Relaxed structures from a DFT study of interstitial Mo in InAl7N8 (Cm)

They can include metastable forms and reference structures, such as a clean host or a free molecule. Learned potentials proposed many of the starting structures, and made any amorphous part.

A periodic cell (Al28In4MoN32, charge +4), relaxed in r2SCAN:
65
Lattice="-5.0701 6.3149 5.4776 5.0701 6.3149 -5.4776 -5.1002 6.3149 -5.4806" pbc="T T T"
Al -0.155 11.189 -8.065
N -0.65 9.472 -7.483
Al -2.582 9.474 -7.285
Al -2.518 12.681 -7.276
N -0.603 12.719 -7.226
N -2.96 6.333 -5.468
N 1.967 6.34 -5.457
N -3.133 9.472 -5.459
In 0.037 9.472 -5.467
N 2.136 9.472 -5.462
In -5.059 12.624 -5.484
N -2.96 12.612 -5.469
Al 0.048 6.335 -5.424
Al -5.085 9.472 -5.426
N -2.866 15.787 -5.388
Al -2.52 7.918 -4.554
Al -2.521 11.027 -4.554
N -0.647 7.774 -4.489
Al 2.573 7.912 -4.514
N -5.731 7.992 -4.467
N -5.731 10.952 -4.467
N -0.648 11.17 -4.491
Al -2.29 13.961 -4.464
N -5.735 14.342 -4.413
N -5.734 17.235 -4.414
Mo -4.128 15.788 -4.115
N -3.217 4.673 -2.772
N -3.196 7.873 -2.757
N -3.196 11.071 -2.757
N -3.217 14.272 -2.772
Al 0.062 4.75 -2.657
N 1.97 4.772 -2.668
Al -5.088 7.918 -2.74
Al -0.017 7.875 -2.744
N 1.901 7.894 -2.699
Al -5.088 11.026 -2.74
Al -0.018 11.068 -2.745
Al -5.23 14.069 -2.587
N -0.71 6.311 -1.956
N -5.743 9.472 -1.959
Al -2.606 9.473 -2.007
N -0.709 12.633 -1.958
Al -7.617 9.472 -1.913
N -0.688 9.472 -1.933
Al -2.421 3.157 -1.761
N -0.535 3.158 -1.802
Al -2.584 6.349 -1.811
Al -7.588 12.578 -1.799
Al -2.583 12.596 -1.813
N -5.673 12.539 -1.746
Al -0.928 9.473 -0.135
N -3.103 6.289 0.021
In -5.029 9.472 -0.021
N -2.826 9.471 -0.019
In -10.13 12.636 -0.01
Al -5.023 6.294 0.053
Al -2.497 4.717 0.964
N -5.552 7.774 1.049
Al -2.609 7.82 1.012
Al -2.608 11.125 1.011
N -5.553 11.17 1.049
Al -7.361 11.298 1.013
N -3.17 4.736 2.78
Al -5.008 7.881 2.821
N -3.098 7.859 2.812

A periodic cell (Al28In4MoN32, charge +4, atomic moments summing to 1.7 μB), relaxed in r2SCAN:
65
Lattice="-5.0701 6.3149 5.4776 5.0701 6.3149 -5.4776 -5.1002 6.3149 -5.4806" pbc="T T T"
Al -0.196 11.204 -8.067
N -0.642 9.457 -7.506
Al -2.596 9.457 -7.292
Al -2.534 12.675 -7.281
Al -2.569 15.772 -7.334
N -0.616 12.721 -7.228
N 1.966 6.327 -5.468
N -3.119 9.457 -5.461
In 0.041 9.458 -5.472
N 2.135 9.458 -5.458
In -5.059 12.608 -5.501
N -2.964 12.61 -5.473
Al 0.041 6.309 -5.425
Al -5.07 9.457 -5.424
N -2.905 15.772 -5.362
Al -2.519 7.883 -4.56
Al -2.519 11.031 -4.56
Al -2.321 14.04 -4.55
N -0.645 7.76 -4.506
Al 2.572 7.898 -4.51
N -5.73 7.976 -4.474
N -5.73 10.938 -4.474
N -0.645 11.153 -4.506
N -5.735 14.337 -4.442
N -5.734 17.206 -4.441
Mo -4.186 15.771 -3.901
N -3.2 4.663 -2.768
N -3.199 7.858 -2.764
Al -0.012 7.859 -2.761
N -3.199 11.055 -2.764
Al -0.012 11.055 -2.761
N -3.201 14.252 -2.767
Al 0.057 4.738 -2.676
N 1.976 4.757 -2.68
Al -5.092 7.912 -2.746
N 1.899 7.884 -2.702
Al -5.093 11 -2.746
Al -5.268 14.024 -2.59
N -0.703 6.299 -1.969
N -5.754 9.456 -1.96
Al -2.603 9.456 -2.019
N -0.682 9.457 -1.956
N -0.704 12.616 -1.969
N -0.515 3.142 -1.803
Al -2.575 6.33 -1.83
N -5.686 12.506 -1.75
Al -7.604 12.555 -1.803
Al -2.575 12.584 -1.83
Al -2.385 3.143 -1.729
Al -0.922 9.457 -0.169
N -3.104 6.272 0.009
In -5.018 9.455 -0.031
N -2.819 9.457 -0.027
In -10.129 12.621 -0.024
N -8.034 12.618 0.005
Al -5.028 6.288 0.052
Al -7.39 11.188 0.927
Al -2.499 4.702 0.969
N -5.567 7.765 1.037
Al -2.607 7.802 0.994
N -5.566 11.147 1.037
Al -2.606 11.113 0.994
N -3.171 4.716 2.777
N -3.095 7.843 2.798
Al -5.013 7.862 2.801

A periodic cell (Al28In4MoN32, charge +2, atomic moments summing to 1.7 μB), relaxed in r2SCAN:
65
Lattice="-5.0701 6.3149 5.4776 5.0701 6.3149 -5.4776 -5.1002 6.3149 -5.4806" pbc="T T T"
Al -0.165 11.244 -8.094
N -0.676 9.471 -7.519
Al -2.614 9.471 -7.305
Al -2.564 12.683 -7.281
Al -2.601 15.786 -7.29
N -0.651 12.74 -7.22
N -2.978 6.311 -5.464
N 1.918 6.346 -5.467
N -3.156 9.471 -5.467
In 0.004 9.471 -5.499
N 2.103 9.472 -5.475
In -5.08 12.641 -5.485
N -2.978 12.632 -5.464
Al 0.001 6.333 -5.419
Al -5.116 9.472 -5.436
N -2.792 15.786 -5.395
N -0.679 7.789 -4.492
Al -2.553 7.896 -4.549
Al 2.537 7.912 -4.519
N -5.761 7.996 -4.481
N -5.761 10.947 -4.481
Al -2.553 11.047 -4.549
N -0.679 11.154 -4.492
Al -2.367 14.115 -4.543
N -5.853 14.261 -4.409
N -5.853 17.312 -4.41
Mo -4.296 15.786 -3.92
N -3.227 7.88 -2.754
N -3.227 11.063 -2.754
N -3.203 4.738 -2.741
Al 0.004 4.76 -2.665
N 1.909 4.77 -2.662
Al -5.122 7.929 -2.747
Al -0.041 7.885 -2.743
N 1.873 7.901 -2.709
Al -5.122 11.013 -2.748
Al -0.041 11.058 -2.743
N -3.203 14.205 -2.741
Al -5.235 14.014 -2.617
N -0.728 6.329 -1.952
N -5.771 9.471 -1.975
Al -2.635 9.472 -1.98
N -0.728 12.613 -1.952
N -0.723 9.471 -1.93
Al -2.475 3.157 -1.792
N -0.575 3.157 -1.806
Al -2.606 6.329 -1.834
Al -7.634 12.574 -1.803
Al -2.606 12.614 -1.834
N -5.721 12.518 -1.742
Al -0.908 9.472 -0.106
N -3.152 6.282 0.011
In -5.098 9.471 -0.016
N -2.865 9.472 -0.018
In -10.15 12.617 -0.007
Al -5.069 6.295 0.058
Al -7.437 11.143 0.935
Al -2.533 4.716 0.959
Al -2.647 7.809 1.005
Al -2.647 11.133 1.005
N -5.591 7.759 1.05
N -5.591 11.183 1.05
N -3.198 4.727 2.769
Al -5.067 7.868 2.813
N -3.162 7.858 2.816

A periodic cell (Al28In4MoN32), relaxed in r2SCAN:
65
Lattice="-5.0701 6.3149 5.4776 5.0701 6.3149 -5.4776 -5.1002 6.3149 -5.4806" pbc="T T T"
Al -0.058 11.034 -8.167
N -0.736 9.485 -7.43
Al -2.713 15.576 -7.44
Al -2.611 9.509 -7.297
Al -2.499 12.595 -7.299
N -0.589 12.609 -7.285
N -2.947 6.333 -5.465
In 0.024 9.451 -5.487
N -2.939 12.629 -5.468
Al -5.092 15.795 -5.461
Al 0.02 6.278 -5.445
Al -5.092 9.452 -5.416
N -3.142 9.47 -5.447
N 2.134 9.45 -5.433
In -5.045 12.631 -5.437
N -3.149 15.777 -5.447
N -0.646 7.765 -4.482
N -5.721 7.948 -4.499
Al -2.508 7.894 -4.522
Al 2.57 7.851 -4.545
N -5.709 10.928 -4.458
Al -2.513 11.048 -4.532
N -0.634 11.152 -4.478
Al -2.502 14.219 -4.536
N -5.715 14.348 -4.483
N -5.709 17.258 -4.461
N 1.84 7.736 -2.78
Al -5.076 7.846 -2.753
Al -0.006 4.749 -2.664
N 1.913 4.751 -2.714
Al -0.049 7.817 -2.738
N -3.152 7.896 -2.708
Al -5.056 10.993 -2.699
N -3.146 11.022 -2.729
Al 0.02 11.068 -2.745
N -3.144 14.244 -2.719
Al -5.065 14.279 -2.746
N -3.24 4.711 -2.56
N -5.892 9.309 -2.099
N -0.693 12.631 -2
N -0.715 6.304 -1.891
Al -2.455 9.471 -1.85
N -5.696 12.785 -1.904
Al -7.63 12.875 -1.949
Al -2.478 3.14 -1.772
N -0.573 3.155 -1.771
Al -2.588 6.324 -1.767
N -0.527 9.464 -1.843
Al -2.591 12.625 -1.85
Mo -6.725 11.037 -0.904
Al -5.082 6.316 0.039
In -4.95 9.469 -0.03
N -2.869 9.479 -0.016
N -3.113 12.604 0.003
N -3.127 6.325 0.063
Al -2.485 7.915 0.93
Al -2.479 4.726 0.964
N -5.706 7.802 0.983
Al -2.493 11.051 0.956
Al -7.692 11.069 1.204
N -5.816 11.19 1.177
Al -5.122 7.918 2.733
N -3.227 8.005 2.691
N -3.127 4.757 2.757
In -5.029 6.289 5.424

A periodic cell (Al28In4MoN32, charge +6), relaxed in r2SCAN:
65
Lattice="-5.0701 6.3149 5.4776 5.0701 6.3149 -5.4776 -5.1002 6.3149 -5.4806" pbc="T T T"
Al 0.166 11.133 -8.137
N -0.788 9.459 -7.573
Al -2.555 15.774 -7.485
Al -2.498 12.63 -7.357
N -0.599 12.607 -7.36
Al -2.848 9.46 -7.118
Al -4.726 15.775 -5.723
Al -0.138 6.442 -5.542
N 1.819 6.404 -5.534
In 0.021 9.459 -5.466
N 2.109 9.459 -5.506
Al -0.14 12.474 -5.543
In -5.03 12.58 -5.521
N -2.91 12.615 -5.49
N -2.887 15.775 -5.503
Al -5.172 9.458 -5.377
N -3.236 9.459 -5.355
Al 2.534 7.873 -4.561
N -0.711 7.815 -4.489
N -5.764 7.94 -4.484
Al -2.564 7.897 -4.483
N -5.763 10.978 -4.484
Al -2.564 11.019 -4.482
N -0.711 11.102 -4.489
Al -2.43 14.14 -4.533
N -5.561 14.411 -4.508
N -5.567 17.137 -4.508
N -3.064 4.71 -2.752
N 1.9 7.846 -2.759
Al -5.059 7.881 -2.772
Al 0.001 7.862 -2.774
Al -5.06 11.036 -2.771
Al 0.002 11.06 -2.774
N -3.063 14.209 -2.75
N 1.923 4.677 -2.734
N -3.164 7.903 -2.669
N -3.164 11.013 -2.669
Al -4.902 14.099 -2.658
Al -0.073 4.732 -2.623
N -5.767 9.458 -2.105
N -0.689 6.328 -1.954
N -0.689 12.592 -1.953
Al -7.567 12.604 -1.88
N -5.668 12.626 -1.882
Al -2.453 3.145 -1.818
N -0.546 3.145 -1.777
Al -2.561 6.332 -1.814
Al -2.448 9.458 -1.837
N -0.527 9.461 -1.84
Al -2.561 12.586 -1.815
In -5.342 9.458 -0.156
N -3.253 6.198 -0.056
N -7.982 12.618 -0.014
In -10.102 12.653 -0.043
N -2.973 9.459 0.166
Al -2.535 4.731 0.916
Al -3.463 7.705 0.907
Al -7.499 11.095 0.944
Al -3.456 11.214 0.91
N -5.488 7.732 0.994
N -5.487 11.185 0.994
Mo -1.492 9.458 1.555
N -3.169 4.759 2.719
N -3.144 7.928 2.739
Al -5.144 7.873 2.855

A periodic cell (Al28In4MoN32, charge +1, atomic moments summing to 0.9 μB), relaxed in r2SCAN:
65
Lattice="-5.0701 6.3149 5.4776 5.0701 6.3149 -5.4776 -5.1002 6.3149 -5.4806" pbc="T T T"
Al -0.149 11.22 -8.107
N -0.696 9.471 -7.492
Al -2.619 9.471 -7.303
Al -2.561 12.678 -7.285
Al -2.578 15.786 -7.305
N -0.649 12.729 -7.233
N -2.976 6.316 -5.467
N 1.908 6.342 -5.464
N -3.158 9.472 -5.46
In 0.006 9.471 -5.497
N 2.106 9.472 -5.469
N -2.976 12.627 -5.467
In -5.076 12.653 -5.483
N -2.713 15.786 -5.456
Al -0.012 6.33 -5.422
Al -5.116 9.471 -5.439
Al -0.012 12.612 -5.422
Al -2.413 14.15 -4.556
N -0.678 7.792 -4.486
Al -2.551 7.893 -4.545
Al 2.538 7.905 -4.526
N -5.758 7.993 -4.488
N -5.758 10.949 -4.488
Al -2.551 11.05 -4.545
N -0.678 11.151 -4.486
N -5.876 14.246 -4.416
N -5.877 17.327 -4.416
Mo -4.272 15.786 -3.857
Al -5.112 7.921 -2.755
N -3.219 7.883 -2.751
Al -5.112 11.022 -2.755
N -3.219 11.06 -2.751
N -3.177 4.762 -2.707
Al -0.012 4.764 -2.67
N 1.892 4.768 -2.66
Al -0.035 7.888 -2.74
N 1.879 7.898 -2.72
Al -0.035 11.055 -2.74
N -3.177 14.181 -2.707
Al -5.219 14.038 -2.63
N -5.746 9.471 -2.004
Al -2.634 9.471 -1.959
N -0.721 6.338 -1.948
N -0.718 9.472 -1.92
N -0.721 12.604 -1.948
Al -2.479 3.156 -1.794
N -0.578 3.157 -1.805
Al -2.599 6.329 -1.831
N -5.719 12.529 -1.755
Al -7.632 12.58 -1.808
Al -2.599 12.614 -1.831
Al -0.872 9.471 -0.081
N -3.162 6.286 0.013
In -5.147 9.471 -0.016
N -2.877 9.472 -0.014
In -10.146 12.605 -0.005
Al -7.483 11.108 0.922
Al -2.532 4.723 0.951
Al -2.652 7.815 1.004
Al -2.652 11.128 1.004
N -5.615 7.751 1.052
N -5.615 11.192 1.052
N -3.191 4.73 2.758
Al -5.082 7.864 2.808
N -3.179 7.86 2.817

A periodic cell (Al28In4MoN32, charge +3, atomic moments summing to 0.9 μB), relaxed in r2SCAN:
65
Lattice="-5.0701 6.3149 5.4776 5.0701 6.3149 -5.4776 -5.1002 6.3149 -5.4806" pbc="T T T"
Al -0.142 11.219 -8.088
N -0.636 9.472 -7.504
Al -2.581 9.472 -7.296
Al -2.524 12.683 -7.276
N -0.608 12.727 -7.226
N -2.953 6.319 -5.465
N 1.963 6.346 -5.463
N -3.119 9.472 -5.46
In 0.042 9.473 -5.481
N 2.138 9.472 -5.463
In -5.053 12.63 -5.49
N -2.954 12.626 -5.465
Al 0.041 6.333 -5.423
Al -5.077 9.472 -5.428
N -2.831 15.787 -5.362
Al -2.516 7.901 -4.551
Al -2.516 11.044 -4.551
N -0.642 7.782 -4.492
Al 2.574 7.915 -4.51
N -5.725 7.995 -4.47
N -5.726 10.95 -4.47
N -0.642 11.162 -4.491
Al -2.319 14.066 -4.531
N -5.78 14.302 -4.426
N -5.78 17.271 -4.425
Mo -4.228 15.786 -3.955
N -3.182 4.709 -2.754
N -3.193 7.877 -2.755
N -3.193 11.068 -2.755
N -3.182 14.236 -2.754
Al 0.05 4.754 -2.667
N 1.96 4.771 -2.665
Al -5.087 7.927 -2.739
Al -0.007 7.881 -2.745
N 1.907 7.901 -2.696
Al -5.088 11.018 -2.739
Al -0.007 11.064 -2.744
Al -5.213 14.04 -2.611
N -0.697 6.32 -1.958
N -5.743 9.472 -1.958
Al -2.602 9.473 -1.994
N -0.697 12.624 -1.958
N -0.686 9.472 -1.934
Al -2.418 3.157 -1.764
N -0.529 3.158 -1.801
Al -2.573 6.333 -1.83
Al -7.63 9.472 -1.834
Al -7.594 12.577 -1.799
Al -2.573 12.611 -1.829
N -5.678 12.533 -1.748
Al -0.901 9.472 -0.128
N -3.108 6.284 0.014
In -5.036 9.472 -0.014
N -2.825 9.472 -0.018
In -10.123 12.629 -0.012
Al -5.029 6.296 0.055
Al -7.389 11.193 0.946
Al -2.497 4.715 0.968
N -5.558 7.768 1.046
Al -2.608 7.812 1.007
Al -2.607 11.133 1.006
N -5.558 11.177 1.045
N -3.163 4.729 2.781
Al -5.02 7.876 2.811
N -3.11 7.858 2.813

A periodic cell (Al28In4MoN32, charge +3, atomic moments summing to 2.6 μB), relaxed in r2SCAN:
65
Lattice="-5.0701 6.3149 5.4776 5.0701 6.3149 -5.4776 -5.1002 6.3149 -5.4806" pbc="T T T"
Al -0.17 11.233 -8.066
N -0.645 9.472 -7.5
Al -2.589 9.472 -7.29
Al -2.531 12.692 -7.274
Al -2.575 15.787 -7.298
N -0.616 12.742 -7.221
N -2.949 6.307 -5.462
N 1.964 6.346 -5.466
N -3.116 9.472 -5.456
In 0.047 9.472 -5.474
N 2.142 9.472 -5.459
In -5.046 12.633 -5.492
N -2.949 12.637 -5.462
Al 0.042 6.326 -5.417
Al -5.07 9.472 -5.423
N -2.819 15.787 -5.389
Al -2.515 7.89 -4.552
Al -2.515 11.054 -4.552
Al -2.322 14.113 -4.556
N -0.641 7.782 -4.498
Al 2.577 7.912 -4.508
N -5.722 7.991 -4.474
N -5.722 10.953 -4.474
N -0.641 11.163 -4.498
N -5.773 14.311 -4.432
N -5.774 17.263 -4.432
Mo -4.26 15.788 -3.872
N -3.184 4.704 -2.751
N -3.191 7.873 -2.756
Al -0.004 7.878 -2.751
N -3.191 11.071 -2.756
Al -0.005 11.067 -2.752
N -3.184 14.241 -2.751
Al 0.053 4.757 -2.668
N 1.967 4.772 -2.665
Al -5.086 7.931 -2.743
N 1.905 7.898 -2.705
Al -5.086 11.013 -2.743
Al -5.241 14.026 -2.588
N -0.693 6.321 -1.958
N -5.744 9.472 -1.968
Al -2.602 9.472 -2.002
N -0.693 12.624 -1.959
N -0.681 9.472 -1.941
N -0.518 3.158 -1.799
Al -2.568 6.331 -1.832
Al -7.601 12.567 -1.796
Al -2.568 12.614 -1.832
Al -2.398 3.157 -1.747
N -5.686 12.517 -1.743
Al -0.907 9.472 -0.144
N -3.107 6.284 0.012
In -5.043 9.472 -0.024
N -2.823 9.472 -0.023
In -10.116 12.627 -0.015
Al -5.029 6.303 0.06
Al -7.392 11.146 0.921
Al -2.493 4.717 0.969
N -5.553 7.772 1.048
Al -2.611 7.814 1.003
Al -2.611 11.13 1.003
N -5.553 11.173 1.048
N -3.165 4.731 2.773
Al -5.017 7.873 2.81
N -3.103 7.857 2.813

A periodic cell (Al28In4MoN32, charge +5, atomic moments summing to 0.9 μB), relaxed in r2SCAN:
65
Lattice="-5.0701 6.3149 5.4776 5.0701 6.3149 -5.4776 -5.1002 6.3149 -5.4806" pbc="T T T"
Al -0.208 11.191 -8.041
N -0.653 9.472 -7.474
Al -2.59 9.473 -7.273
Al -2.524 12.69 -7.276
N -0.606 12.729 -7.222
N -2.965 6.327 -5.471
N 1.975 6.334 -5.456
N -3.131 9.472 -5.453
In 0.039 9.473 -5.451
N 2.134 9.472 -5.457
In -5.059 12.618 -5.493
N -2.965 12.617 -5.471
Al 0.054 6.331 -5.424
Al -5.077 9.472 -5.417
N -2.942 15.787 -5.378
Al -2.52 7.913 -4.558
Al -2.52 11.031 -4.558
N -0.649 7.768 -4.497
Al 2.573 7.91 -4.51
N -5.732 7.988 -4.468
N -5.733 10.956 -4.468
N -0.649 11.177 -4.497
Al -2.277 13.951 -4.474
N -5.686 14.386 -4.426
N -5.686 17.187 -4.426
Mo -4.11 15.787 -4.016
N -3.232 4.645 -2.789
N -3.199 7.87 -2.761
Al -0.015 7.872 -2.755
N -3.199 11.074 -2.761
Al -0.015 11.073 -2.755
N -3.232 14.299 -2.789
Al 0.071 4.75 -2.658
N 1.987 4.771 -2.669
Al -5.091 7.921 -2.742
N 1.898 7.892 -2.701
Al -5.091 11.024 -2.743
Al -5.279 14.069 -2.564
N -0.712 6.308 -1.963
N -5.753 9.472 -1.958
Al -2.607 9.472 -2.025
N -0.686 9.472 -1.951
N -0.712 12.636 -1.962
Al -7.626 9.472 -1.926
N -0.518 3.158 -1.799
Al -2.578 6.368 -1.802
Al -7.594 12.57 -1.798
Al -2.578 12.576 -1.802
Al -2.387 3.157 -1.726
N -5.676 12.53 -1.745
Al -0.948 9.472 -0.173
N -3.095 6.295 0.021
In -5.021 9.472 -0.033
N -2.822 9.472 -0.018
In -10.129 12.641 -0.015
Al -5.016 6.298 0.054
Al -2.497 4.72 0.967
N -5.547 7.783 1.047
Al -2.611 7.824 1.011
Al -2.611 11.12 1.01
N -5.548 11.161 1.047
Al -7.347 11.307 1.003
N -3.172 4.737 2.777
Al -4.999 7.88 2.82
N -3.083 7.859 2.809

A periodic cell (Al28In4MoN32, charge +5, atomic moments summing to 0.9 μB), relaxed in r2SCAN:
65
Lattice="-5.0701 6.3149 5.4776 5.0701 6.3149 -5.4776 -5.1002 6.3149 -5.4806" pbc="T T T"
Al -0.058 10.939 -8.349
N -0.697 12.629 -7.567
N -0.789 9.463 -7.483
Al -2.728 12.631 -7.529
Al -2.664 9.477 -7.351
Al -2.662 15.786 -7.351
Mo -0.678 12.631 -5.711
N -2.806 12.631 -5.557
N -3.015 6.318 -5.481
Al -0.036 6.318 -5.456
In -0.025 9.43 -5.539
N -3.185 9.457 -5.504
N 2.057 9.47 -5.511
N -3.183 15.807 -5.504
Al 2.5 7.891 -4.601
N -5.8 8.027 -4.572
N -5.799 17.235 -4.574
N -0.706 7.792 -4.499
Al -2.574 7.876 -4.544
N -5.696 10.954 -4.478
Al -2.665 10.97 -4.517
N -5.698 14.306 -4.479
Al -2.664 14.295 -4.516
N -0.665 11.184 -4.423
Al -5.128 8.005 -2.87
N 1.829 4.716 -2.791
Al -0.084 4.778 -2.77
Al -0.083 7.853 -2.768
N 1.83 7.918 -2.79
N -3.25 4.733 -2.741
N -3.25 7.896 -2.741
N -3.179 11.021 -2.728
Al -5.102 11.055 -2.722
Al -5.103 14.208 -2.722
N -3.181 14.239 -2.729
Al -0.196 10.886 -2.58
N -0.657 12.632 -2.081
N -0.767 6.315 -1.966
N -5.856 9.483 -2.006
Al -2.63 12.631 -1.861
Al -2.576 3.207 -1.842
N -0.663 3.269 -1.786
Al -2.678 6.314 -1.849
Al -2.575 9.422 -1.841
N -0.662 9.363 -1.785
N -5.661 12.632 -1.828
Al -7.52 12.63 -1.741
In -5.096 9.516 -0.06
Al -0.021 3.176 0.01
In -0.004 6.315 -0.048
N -3.012 9.475 -0.033
Al -0.019 9.455 0.012
N -3.159 12.63 -0.027
In -0.005 12.631 -0.03
N -3.227 6.315 0.11
Al -2.439 4.631 0.875
Al -2.442 7.998 0.876
Al -7.645 11.074 0.934
Al -2.569 11.055 0.877
N -5.776 11.158 0.977
N -5.738 7.764 1.052
Al -4.129 6.312 1.782
N -3.279 4.836 2.672
N -3.282 7.794 2.672
Al -5.267 8.063 2.894

A periodic cell (Al28In4MoN32, charge +5, atomic moments summing to 0.9 μB), relaxed in r2SCAN:
65
Lattice="-5.0701 6.3149 5.4776 5.0701 6.3149 -5.4776 -5.1002 6.3149 -5.4806" pbc="T T T"
Al -0.279 10.998 -8.114
N -0.741 9.382 -7.427
Al -2.604 15.715 -7.449
Al -2.61 9.379 -7.293
Al 2.589 9.374 -7.291
Al -2.53 12.622 -7.3
N -0.614 12.606 -7.279
N -3.007 15.539 -5.586
In -0.032 9.408 -5.473
N 2.064 9.431 -5.49
N -3.234 9.468 -5.494
N -3.032 12.566 -5.51
Al -0.085 12.547 -5.414
N -2.929 6.169 -5.327
Al -2.72 8 -4.565
Al -2.593 11.01 -4.561
N -0.787 7.634 -4.483
Al 2.535 7.889 -4.547
N -5.761 7.985 -4.462
N -5.811 10.923 -4.519
N -0.723 11.075 -4.477
Al -2.507 14.037 -4.515
N -5.89 14.219 -4.479
N -5.413 17.158 -4.503
Al -1.505 5.991 -3.857
N 1.856 7.811 -2.769
Al -5.138 11.006 -2.793
N -3.246 11.012 -2.772
Al -5.129 14.181 -2.791
N -3.211 14.21 -2.775
N -3.107 4.711 -2.726
N 2.003 4.698 -2.665
N -3.224 7.83 -2.743
Al -5.136 7.854 -2.735
Al -0.025 7.885 -2.714
Al -0.049 10.994 -2.744
Al 0.133 4.598 -2.572
N -0.829 6.218 -2.082
N -5.795 9.435 -2.012
N -0.736 12.558 -2.021
N -0.709 9.413 -1.878
Al -2.625 9.46 -1.942
N -5.683 12.591 -1.873
Al -2.61 12.586 -1.929
N -0.586 3.075 -1.81
Al -7.581 12.539 -1.829
Al -2.756 6.336 -1.668
Al -4.94 12.692 -0.189
In -5.199 9.389 -0.054
N -3.069 12.668 -0.069
In -0.181 12.659 -0.073
Al -0.069 3.143 0.035
In -0.03 6.294 -0.03
Al -0.874 9.391 -0.025
N -2.88 9.458 0.002
N -3.238 6.255 0.088
Mo -8.488 10.665 0.876
Al -3.115 11.089 0.945
Al -2.576 4.682 0.957
N -5.714 7.724 1.018
Al -2.658 7.78 1.042
N -5.224 11.201 1.018
N -3.205 4.692 2.778
Al -5.088 7.81 2.761
N -3.202 7.794 2.842

A periodic cell (Al28In4MoN32), relaxed in r2SCAN:
65
Lattice="-5.0701 6.3149 5.4776 5.0701 6.3149 -5.4776 -5.1002 6.3149 -5.4806" pbc="T T T"
Al -0.127 11.256 -8.054
N -0.689 9.472 -7.426
Al -2.622 15.786 -7.37
Al -2.6 9.471 -7.276
Al -2.571 12.689 -7.27
N -0.675 12.764 -7.213
N -3.248 15.785 -5.66
In -5.063 6.309 -5.467
In 0.041 9.471 -5.464
N 2.14 9.472 -5.473
In -5.063 12.634 -5.467
N -2.971 6.299 -5.439
Al -0.02 6.278 -5.403
N 1.935 6.267 -5.415
Al -5.105 9.471 -5.426
N -3.149 9.471 -5.437
N -2.971 12.643 -5.439
N -0.666 7.768 -4.493
Al -2.544 7.882 -4.516
Al 2.55 7.88 -4.547
N -5.745 8 -4.464
N -5.745 10.943 -4.464
Al -2.544 11.06 -4.515
N -0.666 11.174 -4.492
Al -2.508 14.225 -4.483
N -5.724 14.323 -4.438
N -5.724 17.25 -4.438
Mo -4.166 15.788 -3.62
Al -0.017 7.866 -2.764
N 1.883 7.879 -2.763
Al -0.017 11.077 -2.764
Al -0.003 4.751 -2.685
N 1.924 4.758 -2.671
Al -5.103 7.94 -2.723
N -3.201 7.926 -2.711
Al -5.103 11.002 -2.724
N -3.201 11.016 -2.711
N -3.255 4.896 -2.574
Al -5.197 14.001 -2.576
N -3.257 14.047 -2.574
N -5.801 9.471 -1.962
N -0.666 9.471 -1.953
N -0.696 6.335 -1.943
Al -2.557 9.471 -1.852
N -0.697 12.607 -1.942
Al -2.462 3.156 -1.841
N -0.548 3.156 -1.786
Al -2.585 6.379 -1.783
Al -7.641 12.569 -1.792
Al -2.585 12.564 -1.783
N -5.746 12.492 -1.735
Al -0.132 9.471 -0.202
In -5.08 9.471 -0.003
N -2.938 9.471 0.016
Al -5.09 6.349 0.074
N -3.135 6.361 0.062
Al -2.521 4.748 0.932
Al -2.519 7.907 0.996
Al -7.577 11.032 0.996
Al -2.52 11.036 0.996
N -5.71 7.797 1.055
N -5.71 11.146 1.055
N -3.187 4.748 2.716
Al -5.074 7.876 2.793
N -3.147 7.869 2.807
